Relaxed structures: Cmcm MgTi2O5(001) on Cmc21 Gd3GaO6(110)

4 cells of MgTi2O5(001) on 2 of Gd3GaO6(110), with [1-10] along [001]; the film is strained by +5.0% and +2.4% in the plane and −2.3% along its normal. The learned potential PET-MAD placed the film on the substrate, for up to three pairs of terminations. DFT then relaxed up to 6 Å on each side of the interface, with the rest of the substrate held and the rest of the film rigid, and the same atoms of each slab alone.

The interface (12 Ga, 36 Gd, 16 Mg, 152 O and 32 Ti atoms), relaxed in r2SCAN+rVV10:
248
Lattice="5.4484 0 0 0 14.2815 0 0 0 53.76" pbc="T T F"
O 1.18 6.855 7.294
O 1.18 13.996 7.294
O 1.304 2.862 7.545
O 1.304 10.003 7.545
Gd 0.459 4.82 7.572
Gd 0.459 11.961 7.572
Ga 0.491 1.279 8.026
Ga 0.491 8.42 8.026
O 4.146 1.398 8.344
O 4.146 8.539 8.344
O 4.213 4.799 8.815
O 4.213 11.94 8.815
Gd 2.949 6.745 8.92
Gd 2.949 13.886 8.92
O 1.555 4.996 9.38
O 1.555 12.137 9.38
Gd 2.767 3.044 9.45
Gd 2.767 10.184 9.45
O 1.464 1.11 9.696
O 1.464 8.251 9.696
O 4.154 6.877 10.802
O 4.154 14.018 10.802
Gd 0.008 4.856 10.982
Gd 0.008 11.997 10.982
O 4.22 2.964 11.185
O 4.22 10.104 11.185
O 1.492 3.222 11.472
O 1.492 10.363 11.472
Gd 0.26 1.367 11.583
Gd 0.26 8.508 11.583
O 1.312 6.468 12.193
O 1.312 13.609 12.193
Ga 3.138 6.652 12.331
Ga 3.138 13.793 12.331
O 4.097 5.167 12.941
O 4.097 12.308 12.941
Gd 2.968 3.183 13.062
Gd 2.968 10.324 13.062
O 3.892 0.855 13.402
O 3.892 7.995 13.402
O 1.168 1.53 13.941
O 1.168 8.67 13.941
Gd 0.243 6.341 14.281
Gd 0.243 13.482 14.281
O 1.372 4.358 14.402
O 1.372 11.499 14.402
Ga 0.413 2.873 15.012
Ga 0.413 10.013 15.012
O 4.043 3.081 15.179
O 4.043 10.222 15.179
Gd 2.968 1.04 15.748
Gd 2.968 8.181 15.748
O 4.209 6.309 15.931
O 4.209 13.449 15.931
O 1.485 6.579 16.147
O 1.485 13.72 16.147
Gd 2.716 4.657 16.436
Gd 2.716 11.798 16.436
O 1.372 2.607 16.596
O 1.372 9.748 16.596
O 4.097 1.363 17.709
O 4.097 8.504 17.709
Gd 5.44 6.453 17.869
Gd 5.44 13.594 17.869
O 4.209 4.531 18.159
O 4.209 11.672 18.159
O 1.485 4.802 18.375
O 1.485 11.943 18.375
Gd 0.243 2.929 18.557
Gd 0.243 10.07 18.557
O 1.318 0.888 19.127
O 1.318 8.029 19.127
Ga 3.138 1.097 19.293
Ga 3.138 8.238 19.293
O 4.097 6.752 19.904
O 4.097 13.893 19.904
Gd 2.968 4.769 20.025
Gd 2.968 11.91 20.025
O 3.892 2.44 20.365
O 3.892 9.581 20.365
O 1.168 3.115 20.903
O 1.168 10.256 20.903
Gd 0.243 0.786 21.243
Gd 0.243 7.927 21.243
O 1.372 5.944 21.364
O 1.372 13.084 21.364
Ga 0.396 4.461 21.949
Ga 0.436 11.606 21.953
O 4.028 4.662 22.2
O 4.075 11.771 22.162
Gd 2.949 2.633 22.771
Gd 2.975 9.773 22.8
O 4.257 0.81 22.918
O 4.195 7.926 22.904
O 1.523 0.98 23.104
O 1.464 8.149 23.101
Gd 2.641 6.249 23.412
Gd 2.825 13.379 23.421
O 1.46 11.361 23.488
O 1.281 4.2 23.55
Gd 0.148 0.889 24.818
Gd 5.442 8.073 24.845
O 3.909 2.792 24.858
O 4.151 10.136 24.944
O 4.074 6.29 25.136
O 4.421 13.229 25.075
O 1.322 6.281 25.378
O 1.689 13.494 25.382
Gd 5.426 4.468 25.482
Gd 0.525 11.529 25.511
O 1.524 9.344 25.816
O 1.062 2.627 25.898
Ga 2.788 2.804 26.355
Ga 3.125 9.836 26.491
Gd 2.824 6.591 26.931
Gd 3.316 13.294 26.987
O 3.437 4.385 27.154
O 4.185 8.461 27.23
O 2.895 1.242 27.288
O 2.366 11.267 27.479
O 5.192 12.011 27.558
O 0.353 4.021 28.482
O 1.409 7.487 28.471
O 4.44 0.108 28.679
Ti 1.011 11.817 28.812
Ti 5.194 8.148 28.938
O 1.702 13.586 28.944
Ti 4.126 4.471 29.046
O 4.08 6.408 28.954
Ti 2.748 1.061 29.154
O 0.003 9.986 29.191
O 2.915 2.943 29.323
O 1.024 1.552 30.202
Ti 1.159 3.605 30.197
O 3.587 8.661 30.224
Ti 5.234 0.042 30.297
O 2.238 5.2 30.265
Ti 2.308 7.124 30.279
O 5.154 12.274 30.309
Ti 3.993 10.605 30.393
O 2.32 11.246 30.418
O 0.666 7.677 30.744
O 4.903 4.16 30.761
O 3.631 0.735 30.856
Mg 0.879 11.884 31.987
Mg 2.084 1.182 32.122
O 1.91 3.259 32.086
Mg 3.423 4.695 32.086
O 3.225 6.815 32.067
Mg 4.76 8.186 32.105
O 4.696 10.329 32.088
O 0.656 13.941 32.122
O 3.564 0.614 33.4
O 4.926 4.184 33.4
O 0.84 7.755 33.4
O 2.202 11.325 33.4
O 0.992 1.55 33.928
Ti 1.125 3.5 33.883
O 2.354 5.12 33.928
Ti 2.487 7.071 33.883
O 3.716 8.691 33.928
Ti 3.849 10.641 33.883
O 5.078 12.261 33.928
Ti 5.211 14.211 33.883
O 2.886 2.882 35.115
O 4.248 6.453 35.115
O 0.162 10.023 35.115
O 1.524 13.593 35.115
Ti 2.746 0.922 35.161
Ti 4.109 4.493 35.161
Ti 0.022 8.063 35.161
Ti 1.384 11.633 35.161
O 4.398 0.244 35.641
O 0.312 3.814 35.641
O 1.674 7.384 35.641
O 3.036 10.955 35.641
O 1.918 1.204 36.956
Mg 1.784 3.296 36.957
O 3.28 4.774 36.956
Mg 3.146 6.867 36.957
O 4.642 8.344 36.956
Mg 4.508 10.437 36.957
O 0.556 11.915 36.956
Mg 0.422 14.007 36.957
O 4.396 0.241 38.271
O 0.31 3.812 38.271
O 1.672 7.382 38.271
O 3.034 10.953 38.271
Ti 2.746 0.918 38.754
O 2.885 2.882 38.797
Ti 4.109 4.488 38.754
O 4.247 6.452 38.797
Ti 0.022 8.059 38.754
O 0.161 10.023 38.797
Ti 1.384 11.629 38.754
O 1.523 13.593 38.797
O 0.992 1.55 39.986
Ti 1.126 3.499 40.031
O 2.354 5.12 39.986
Ti 2.489 7.069 40.031
O 3.716 8.691 39.986
Ti 3.851 10.639 40.031
O 5.078 12.261 39.986
Ti 5.213 14.21 40.031
O 3.563 0.61 40.512
O 4.925 4.18 40.512
O 0.839 7.75 40.512
O 2.201 11.321 40.512
Mg 2.094 1.135 41.828
O 1.957 3.23 41.827
Mg 3.456 4.705 41.828
O 3.319 6.8 41.827
Mg 4.818 8.276 41.828
O 4.681 10.371 41.827
Mg 0.732 11.846 41.828
O 0.595 13.941 41.827
O 3.559 0.569 43.143
O 4.921 4.139 43.143
O 0.835 7.709 43.143
O 2.197 11.28 43.143
Ti 1.096 3.527 43.59
Ti 2.458 7.098 43.59
Ti 3.82 10.668 43.59
Ti 5.182 14.238 43.59
O 0.955 1.569 43.659
O 2.317 5.14 43.659
O 3.679 8.71 43.659
O 5.041 12.28 43.659
O 2.93 2.862 44.788
O 4.292 6.433 44.788
O 0.206 10.003 44.788
O 1.568 13.573 44.788
Ti 2.717 0.913 44.969
Ti 4.079 4.483 44.969
Ti 5.441 8.053 44.969
Ti 1.355 11.624 44.969
O 4.392 0.284 45.46
O 0.306 3.854 45.46
O 1.668 7.425 45.46
O 3.03 10.995 45.46
Mg 1.885 3.264 46.448
Mg 3.247 6.835 46.448
Mg 4.609 10.405 46.448
Mg 0.523 13.976 46.448
O 1.782 1.258 46.586
O 3.144 4.828 46.586
O 4.506 8.398 46.586
O 0.419 11.969 46.586

The strained slab of Cmcm MgTi2O5(001) alone (16 Mg, 80 O and 32 Ti atoms), relaxed in r2SCAN+rVV10:
128
Lattice="5.4484 0 0 0 14.2815 0 0 0 32" pbc="T T F"
O 4.395 0.239 6.991
O 0.308 3.81 6.991
O 1.671 7.38 6.991
O 3.032 10.95 6.991
O 2.963 2.809 7.567
O 4.325 6.379 7.567
O 0.239 9.949 7.568
O 1.601 13.52 7.568
Ti 2.84 0.811 7.7
Ti 4.202 4.381 7.699
Ti 0.116 7.951 7.7
Ti 1.478 11.522 7.7
O 1.034 1.498 8.648
Ti 1.29 3.442 8.552
O 2.396 5.068 8.648
Ti 2.652 7.012 8.552
O 3.758 8.638 8.648
Ti 4.014 10.582 8.552
O 5.12 12.208 8.648
Ti 5.377 14.153 8.552
O 3.596 0.524 9.27
O 4.958 4.093 9.27
O 0.872 7.664 9.27
O 2.233 11.234 9.271
O 1.945 3.199 10.505
O 3.307 6.769 10.505
O 4.669 10.34 10.505
O 0.583 13.91 10.505
Mg 2.057 1.109 10.571
Mg 3.419 4.679 10.571
Mg 4.781 8.25 10.571
Mg 0.695 11.82 10.571
O 3.566 0.589 11.834
O 4.928 4.159 11.834
O 0.842 7.73 11.834
O 2.204 11.3 11.834
Ti 1.127 3.475 12.316
Ti 2.489 7.045 12.316
Ti 3.851 10.616 12.316
Ti 5.213 14.186 12.316
O 0.994 1.525 12.361
O 2.356 5.095 12.361
O 3.718 8.666 12.361
O 5.08 12.236 12.361
O 2.888 2.857 13.549
O 4.25 6.427 13.549
O 0.164 9.998 13.549
O 1.526 13.568 13.549
Ti 2.748 0.897 13.595
Ti 4.111 4.468 13.595
Ti 0.024 8.038 13.595
Ti 1.386 11.608 13.595
O 4.4 0.218 14.075
O 0.314 3.789 14.075
O 1.676 7.359 14.075
O 3.038 10.93 14.075
O 1.92 1.178 15.39
Mg 1.786 3.271 15.391
O 3.282 4.749 15.39
Mg 3.148 6.841 15.391
O 4.644 8.319 15.39
Mg 4.51 10.412 15.391
O 0.558 11.889 15.39
Mg 0.424 13.982 15.391
O 4.398 0.216 16.704
O 0.312 3.787 16.704
O 1.674 7.357 16.704
O 3.036 10.927 16.704
Ti 2.748 0.893 17.188
O 2.887 2.857 17.231
Ti 4.111 4.463 17.188
O 4.249 6.427 17.231
Ti 0.024 8.034 17.188
O 0.163 9.998 17.231
Ti 1.386 11.604 17.188
O 1.525 13.568 17.231
O 0.994 1.525 18.419
O 2.356 5.095 18.419
O 3.718 8.665 18.419
O 5.08 12.236 18.419
Ti 1.128 3.473 18.464
Ti 2.49 7.044 18.464
Ti 3.852 10.614 18.464
Ti 5.215 14.185 18.464
O 3.565 0.584 18.946
O 4.927 4.155 18.946
O 0.84 7.725 18.946
O 2.203 11.296 18.946
Mg 2.095 1.11 20.261
O 1.959 3.205 20.261
Mg 3.458 4.68 20.261
O 3.321 6.775 20.261
Mg 4.82 8.251 20.261
O 4.683 10.345 20.261
Mg 0.733 11.821 20.261
O 0.597 13.916 20.261
O 3.561 0.543 21.576
O 4.923 4.114 21.576
O 0.837 7.684 21.576
O 2.199 11.254 21.576
Ti 1.097 3.502 22.024
Ti 2.46 7.072 22.024
Ti 3.822 10.643 22.024
Ti 5.184 14.213 22.024
O 0.957 1.544 22.093
O 2.319 5.114 22.093
O 3.681 8.685 22.093
O 5.043 12.255 22.093
O 2.932 2.837 23.222
O 4.294 6.407 23.222
O 0.207 9.978 23.222
O 1.57 13.548 23.222
Ti 2.719 0.888 23.402
Ti 4.081 4.458 23.402
Ti 5.443 8.028 23.402
Ti 1.357 11.599 23.402
O 4.394 0.259 23.893
O 0.308 3.829 23.893
O 1.67 7.4 23.893
O 3.032 10.97 23.893
Mg 1.887 3.239 24.882
Mg 3.249 6.809 24.882
Mg 4.611 10.38 24.882
Mg 0.524 13.95 24.882
O 1.783 1.232 25.02
O 3.146 4.803 25.02
O 4.508 8.373 25.02
O 0.421 11.943 25.02

The interface (12 Ga, 36 Gd, 16 Mg, 152 O and 32 Ti atoms), relaxed in r2SCAN+rVV10:
248
Lattice="5.4484 0 0 0 14.2815 0 0 0 53.76" pbc="T T F"
O 1.18 6.855 7.119
O 1.18 13.996 7.119
O 1.304 2.862 7.37
Gd 0.459 4.82 7.396
O 1.304 10.003 7.37
Gd 0.459 11.961 7.396
Ga 0.491 1.279 7.85
Ga 0.491 8.42 7.85
O 4.146 1.398 8.169
O 4.146 8.539 8.169
O 4.213 4.799 8.64
O 4.213 11.94 8.64
Gd 2.949 6.745 8.745
Gd 2.949 13.886 8.745
O 1.555 4.996 9.204
O 1.555 12.137 9.204
Gd 2.767 3.044 9.275
Gd 2.767 10.184 9.275
O 1.464 1.11 9.521
O 1.464 8.251 9.521
O 4.154 6.877 10.626
O 4.154 14.018 10.626
Gd 0.008 4.856 10.807
Gd 0.008 11.997 10.807
O 4.22 2.964 11.01
O 4.22 10.104 11.01
O 1.492 3.222 11.296
O 1.492 10.363 11.296
Gd 0.26 1.367 11.408
Gd 0.26 8.508 11.408
O 1.312 6.468 12.018
O 1.312 13.609 12.018
Ga 3.138 6.652 12.155
Ga 3.138 13.793 12.155
O 4.097 5.167 12.766
O 4.097 12.308 12.766
Gd 2.968 3.183 12.887
Gd 2.968 10.324 12.887
O 3.892 0.855 13.227
O 3.892 7.995 13.227
O 1.168 1.53 13.765
O 1.168 8.67 13.765
Gd 0.243 6.341 14.105
Gd 0.243 13.482 14.105
O 1.372 4.358 14.226
O 1.372 11.499 14.226
Ga 0.413 2.873 14.837
Ga 0.413 10.013 14.837
O 4.043 3.081 15.004
O 4.043 10.222 15.004
Gd 2.968 1.04 15.573
Gd 2.968 8.181 15.573
O 4.209 6.309 15.756
O 4.209 13.449 15.756
O 1.485 6.579 15.972
O 1.485 13.72 15.972
Gd 2.716 4.657 16.261
Gd 2.716 11.798 16.261
O 1.372 2.607 16.421
O 1.372 9.748 16.421
O 4.097 1.363 17.534
O 4.097 8.504 17.534
Gd 5.44 6.453 17.694
Gd 5.44 13.594 17.694
O 4.209 4.531 17.983
O 4.209 11.672 17.983
O 1.485 4.802 18.199
O 1.485 11.943 18.199
Gd 0.243 2.929 18.382
Gd 0.243 10.07 18.382
O 1.318 0.888 18.951
O 1.318 8.029 18.951
Ga 3.138 1.097 19.118
Ga 3.138 8.238 19.118
O 4.097 6.752 19.729
O 4.097 13.893 19.729
Gd 2.968 4.769 19.85
Gd 2.968 11.91 19.85
O 3.892 2.44 20.189
O 3.892 9.581 20.189
O 1.168 3.115 20.728
O 1.168 10.256 20.728
Gd 0.243 0.786 21.068
Gd 0.243 7.927 21.068
O 1.372 5.944 21.189
O 1.372 13.084 21.189
Ga 0.417 4.463 21.77
Ga 0.399 11.606 21.756
O 4.058 4.651 21.967
O 4.038 11.803 21.998
Gd 2.982 2.61 22.576
Gd 2.953 9.766 22.591
O 4.186 0.768 22.691
O 4.231 7.894 22.745
O 1.473 1.006 22.921
O 1.48 8.145 22.959
Gd 2.78 6.253 23.208
Gd 2.664 13.38 23.245
O 1.411 4.205 23.342
O 1.346 11.35 23.329
O 4.153 2.988 24.614
O 4.026 9.971 24.569
Gd 5.423 0.89 24.653
Gd 0.032 8.089 24.726
O 4.132 13.367 24.902
O 4.368 6.017 24.954
O 1.551 6.391 25.158
Gd 0.098 11.591 25.223
Gd 0.496 4.313 25.291
O 1.397 13.441 25.296
O 1.427 2.187 25.686
O 1.277 9.752 25.852
Ga 3.113 2.652 26.165
Ga 3.048 9.929 26.248
Gd 3.028 6.32 26.658
O 4.186 1.289 26.796
O 3.851 11.52 26.841
Gd 3.004 13.67 26.819
O 3.785 8.364 26.908
O 2.494 4.207 26.958
Mg 0.026 1.088 28.433
O 0.149 3.117 28.638
O 1.728 6.574 28.625
Mg 1.625 4.447 28.735
O 4.438 13.543 28.658
Mg 2.989 8.267 28.802
O 2.72 10.172 28.762
Mg 4.222 11.51 28.76
O 1.936 0.226 28.983
O 4.495 7.521 29.817
O 3.098 3.934 29.882
O 0.262 11.034 29.899
Ti 3.299 14.01 30.091
O 4.654 1.317 30.341
Ti 4.825 3.356 30.291
Ti 0.712 6.909 30.302
O 0.523 4.974 30.432
Ti 1.97 10.484 30.385
O 3.115 12.099 30.449
O 1.878 8.463 30.526
O 0.97 2.709 31.576
O 2.469 6.222 31.634
O 3.73 9.83 31.632
O 5.055 13.391 31.637
Ti 0.631 0.755 31.705
Ti 2.296 4.272 31.663
Ti 3.631 7.821 31.682
Ti 4.933 11.412 31.691
O 2.359 0.179 31.81
O 3.895 3.648 32.149
O 5.294 7.227 32.102
O 1.106 10.823 32.19
Mg 3.822 13.806 33.325
O 5.398 1.038 33.425
Mg 5.338 3.175 33.438
O 1.402 4.577 33.45
Mg 1.265 6.67 33.431
O 2.777 8.138 33.438
Mg 2.605 10.241 33.441
O 4.055 11.741 33.461
O 2.477 0.051 34.754
O 3.839 3.622 34.754
O 5.202 7.192 34.754
O 1.115 10.762 34.754
Ti 0.827 0.728 35.237
Ti 2.189 4.298 35.237
Ti 3.552 7.869 35.237
Ti 4.914 11.439 35.237
O 0.966 2.692 35.281
O 2.328 6.262 35.281
O 3.69 9.833 35.281
O 5.052 13.403 35.281
O 4.521 1.36 36.469
Ti 4.656 3.308 36.514
O 0.435 4.93 36.469
Ti 0.569 6.879 36.514
O 1.797 8.5 36.469
Ti 1.931 10.449 36.514
O 3.159 12.071 36.469
Ti 3.294 14.02 36.514
O 1.644 0.419 36.995
O 3.006 3.99 36.995
O 4.368 7.56 36.995
O 0.281 11.131 36.995
Mg 0.174 0.945 38.311
O 0.038 3.04 38.311
Mg 1.537 4.515 38.311
O 1.4 6.61 38.311
Mg 2.899 8.086 38.311
O 2.762 10.181 38.311
Mg 4.261 11.656 38.311
O 4.124 13.751 38.311
O 1.645 0.424 39.627
O 3.007 3.994 39.627
O 4.369 7.565 39.627
O 0.283 11.135 39.627
Ti 4.654 3.31 40.109
Ti 0.568 6.881 40.109
Ti 1.93 10.451 40.109
Ti 3.292 14.021 40.109
O 4.521 1.36 40.154
O 0.435 4.93 40.154
O 1.797 8.501 40.154
O 3.159 12.071 40.154
O 0.967 2.692 41.342
O 2.329 6.262 41.342
O 3.691 9.833 41.342
O 5.053 13.403 41.342
Ti 0.827 0.732 41.388
Ti 2.189 4.303 41.388
Ti 3.552 7.873 41.388
Ti 4.914 11.443 41.388
O 2.479 0.053 41.868
O 3.841 3.624 41.868
O 5.203 7.194 41.868
O 1.117 10.765 41.868
Mg 5.345 3.11 43.132
Mg 1.259 6.68 43.132
Mg 2.621 10.25 43.132
Mg 3.983 13.821 43.132
O 0.013 1.019 43.204
O 1.375 4.589 43.204
O 2.737 8.16 43.204
O 4.099 11.73 43.204
O 2.458 0.12 44.443
O 3.82 3.691 44.443
O 5.183 7.261 44.443
O 1.096 10.831 44.443
O 0.919 2.722 45.067
O 2.281 6.292 45.067
O 3.643 9.862 45.067
O 5.005 13.433 45.067
Ti 0.674 0.776 45.159
Ti 2.036 4.346 45.159
Ti 3.398 7.917 45.159
Ti 4.76 11.487 45.159
Ti 4.579 3.402 46.014
Ti 0.492 6.973 46.014
Ti 1.854 10.543 46.014
Ti 3.216 14.113 46.014
O 4.452 1.406 46.164
O 0.366 4.976 46.164
O 1.728 8.547 46.164
O 3.09 12.117 46.164
O 1.653 0.406 46.721
O 3.015 3.976 46.721
O 4.377 7.547 46.721
O 0.291 11.117 46.721

The strained slab of Cmcm MgTi2O5(001) alone (16 Mg, 80 O and 32 Ti atoms), relaxed in r2SCAN+rVV10:
128
Lattice="5.4484 0 0 0 14.2815 0 0 0 32" pbc="T T F"
O 0.205 2.966 6.981
O 1.567 6.536 6.981
O 2.929 10.107 6.981
O 4.291 13.677 6.981
Mg 0.109 0.956 7.109
Mg 1.472 4.527 7.109
Mg 2.834 8.097 7.109
Mg 4.196 11.667 7.109
O 1.691 0.365 8.102
O 3.053 3.935 8.102
O 4.415 7.506 8.102
O 0.329 11.076 8.102
Ti 4.728 3.314 8.604
Ti 0.641 6.885 8.604
Ti 2.002 10.455 8.604
Ti 3.365 14.026 8.604
O 4.524 1.351 8.777
O 0.437 4.921 8.776
O 1.799 8.492 8.776
O 3.162 12.062 8.777
O 1.03 2.654 9.905
O 2.392 6.224 9.905
O 3.755 9.794 9.906
O 5.116 13.365 9.906
Ti 0.879 0.675 9.976
Ti 2.242 4.245 9.976
Ti 3.604 7.816 9.976
Ti 4.965 11.386 9.976
O 2.516 0.069 10.413
O 3.878 3.639 10.414
O 5.24 7.209 10.414
O 1.154 10.78 10.413
O 0.057 0.977 11.741
Mg 5.357 3.08 11.719
O 1.42 4.548 11.742
Mg 1.271 6.65 11.719
O 2.782 8.118 11.742
Mg 2.632 10.22 11.719
O 4.144 11.688 11.741
Mg 3.995 13.791 11.719
O 2.524 0.014 13.057
O 3.886 3.585 13.057
O 5.248 7.155 13.057
O 1.162 10.725 13.057
Ti 0.874 0.691 13.54
Ti 2.236 4.261 13.54
Ti 3.598 7.832 13.54
Ti 4.96 11.402 13.54
O 1.012 2.655 13.583
O 2.374 6.225 13.583
O 3.737 9.796 13.583
O 5.099 13.366 13.583
O 4.568 1.323 14.771
Ti 4.702 3.271 14.817
O 0.481 4.893 14.771
Ti 0.616 6.842 14.817
O 1.843 8.463 14.771
Ti 1.978 10.412 14.817
O 3.206 12.034 14.771
Ti 3.34 13.982 14.817
O 1.69 0.382 15.298
O 3.052 3.953 15.298
O 4.414 7.523 15.298
O 0.328 11.094 15.298
Mg 0.221 0.908 16.613
O 0.085 3.003 16.613
Mg 1.583 4.478 16.613
O 1.447 6.573 16.613
Mg 2.945 8.049 16.613
O 2.809 10.143 16.613
Mg 4.308 11.619 16.613
O 4.171 13.714 16.613
O 1.691 0.387 17.929
O 3.054 3.957 17.929
O 4.416 7.528 17.929
O 0.329 11.098 17.929
Ti 4.701 3.273 18.411
Ti 0.615 6.843 18.411
Ti 1.977 10.414 18.411
Ti 3.339 13.984 18.411
O 4.568 1.323 18.456
O 0.481 4.893 18.456
O 1.844 8.463 18.456
O 3.206 12.034 18.456
O 1.013 2.655 19.644
O 2.376 6.225 19.644
O 3.738 9.796 19.644
O 5.1 13.366 19.644
Ti 0.874 0.695 19.69
Ti 2.236 4.266 19.69
Ti 3.598 7.836 19.69
Ti 4.96 11.406 19.69
O 2.526 0.016 20.17
O 3.888 3.587 20.17
O 5.25 7.157 20.17
O 1.164 10.727 20.17
Mg 5.392 3.072 21.434
Mg 1.306 6.643 21.434
Mg 2.668 10.213 21.434
Mg 4.03 13.784 21.434
O 0.059 0.982 21.506
O 1.421 4.552 21.506
O 2.784 8.122 21.506
O 4.146 11.693 21.506
O 2.505 0.083 22.746
O 3.867 3.653 22.746
O 5.229 7.224 22.746
O 1.143 10.794 22.746
O 0.966 2.685 23.369
O 2.328 6.255 23.369
O 3.69 9.825 23.369
O 5.052 13.396 23.369
Ti 0.72 0.739 23.461
Ti 2.082 4.309 23.461
Ti 3.444 7.879 23.461
Ti 4.807 11.45 23.461
Ti 4.625 3.365 24.317
Ti 0.539 6.935 24.317
Ti 1.901 10.506 24.317
Ti 3.263 14.076 24.317
O 4.499 1.369 24.467
O 0.413 4.939 24.467
O 1.775 8.51 24.467
O 3.137 12.08 24.467
O 1.7 0.369 25.024
O 3.062 3.939 25.024
O 4.424 7.51 25.024
O 0.338 11.08 25.024
